Relaxed surfaces of PdSe2 (P-3m1)

Miller indices refer to the conventional cell with roughly a = 3.8 Å, c = 4.9 Å. A slab's termination, or an adsorbate's site, needn't be the most stable one. Unless it was free, the lattice is the bulk crystal's, which may come from another functional.

A (0001) slab (2 Pd and 4 Se atoms), relaxed in RPBE:
6
Lattice="3.7585 0 0 -1.8792 3.2549 0 0 0 21.9612" pbc="T T F"
Se 1.879 1.085 5.601
Pd 0 0 6.921
Se 0 2.17 8.242
Se 1.879 1.085 13.72
Pd 0 0 15.041
Se 0 2.17 16.361

A (0001) slab with O added as an adsorbate (1 O, 6 Pd and 12 Se atoms), relaxed in RPBE with the first 9 atoms held:
19
Lattice="0 6.5098 0 -5.6377 3.2549 0 0 0 21.9612" pbc="T T F"
Se -1.879 1.085 4.351
Se -3.758 4.34 4.351
Se 0 4.34 4.351
Pd 0 0 5.671
Pd -1.879 3.255 5.671
Pd -3.758 6.51 5.671
Se -3.758 2.17 6.992
Se 0 2.17 6.992
Se -1.879 5.425 6.992
Se 0 4.088 12.391
Se -3.8 4.159 12.392
Se -1.838 7.414 12.392
Pd -1.912 3.07 13.733
Pd -3.726 6.325 13.733
Pd 0 6.267 13.733
Se 0 1.965 14.963
Se -1.879 5.221 15.059
Se -3.758 8.476 15.059
O 0 1.975 16.625

A (0001) slab with O added as an adsorbate (1 O, 6 Pd and 12 Se atoms), relaxed in RPBE with the first 9 atoms held:
19
Lattice="0 6.5098 0 -5.6377 3.2549 0 0 0 21.9612" pbc="T T F"
Se -1.879 1.085 4.351
Se -3.758 4.34 4.351
Se 0 4.34 4.351
Pd 0 0 5.671
Pd -1.879 3.255 5.671
Pd -3.758 6.51 5.671
Se -3.758 2.17 6.992
Se 0 2.17 6.992
Se -1.879 5.425 6.992
Se -1.615 0.932 11.773
Se -3.504 4.298 12.064
Se -5.474 7.395 12.064
Pd -5.478 3.162 13.233
Pd -1.742 3.018 13.313
Pd -3.484 6.509 13.313
Se -3.675 2.122 14.61
Se -0.123 1.862 14.824
Se -1.674 5.685 14.824
O -1.259 0.727 15.853

A (0001) slab with O2H added as an adsorbate (1 H, 2 O, 6 Pd and 12 Se atoms), relaxed in RPBE with the first 9 atoms held:
21
Lattice="0 6.5098 0 -5.6377 3.2549 0 0 0 21.9612" pbc="T T F"
Se -1.879 1.085 4.351
Se -3.758 4.34 4.351
Se 0 4.34 4.351
Pd 0 0 5.671
Pd -1.879 3.255 5.671
Pd -3.758 6.51 5.671
Se -3.758 2.17 6.992
Se 0 2.17 6.992
Se -1.879 5.425 6.992
Se -1.694 1.032 12.767
Se -3.675 4.269 12.811
Se -5.519 7.426 12.765
Pd -1.788 3.181 14.13
Pd -3.603 6.455 14.115
Pd -5.53 9.624 14.116
Se -5.527 5.346 15.398
Se -1.767 5.339 15.442
Se -3.645 8.595 15.443
O -0.295 2.361 17.319
O -4.932 5.005 18.165
H -4.362 5.774 18.374

A (0001) slab (6 Pd and 12 Se atoms), relaxed in RPBE with the first 9 atoms held:
18
Lattice="0 6.5098 0 -5.6377 3.2549 0 0 0 21.9612" pbc="T T F"
Se -1.879 1.085 4.351
Se -3.758 4.34 4.351
Se 0 4.34 4.351
Pd 0 0 5.671
Pd -1.879 3.255 5.671
Pd -3.758 6.51 5.671
Se -3.758 2.17 6.992
Se 0 2.17 6.992
Se -1.879 5.425 6.992
Se -1.119 1.611 12.386
Se -2.998 4.865 12.386
Se -4.878 8.12 12.386
Pd -4.878 3.78 13.706
Pd -1.119 3.781 13.706
Pd -2.998 7.035 13.706
Se -2.999 2.695 15.026
Se -4.877 5.95 15.026
Se -1.119 5.951 15.026
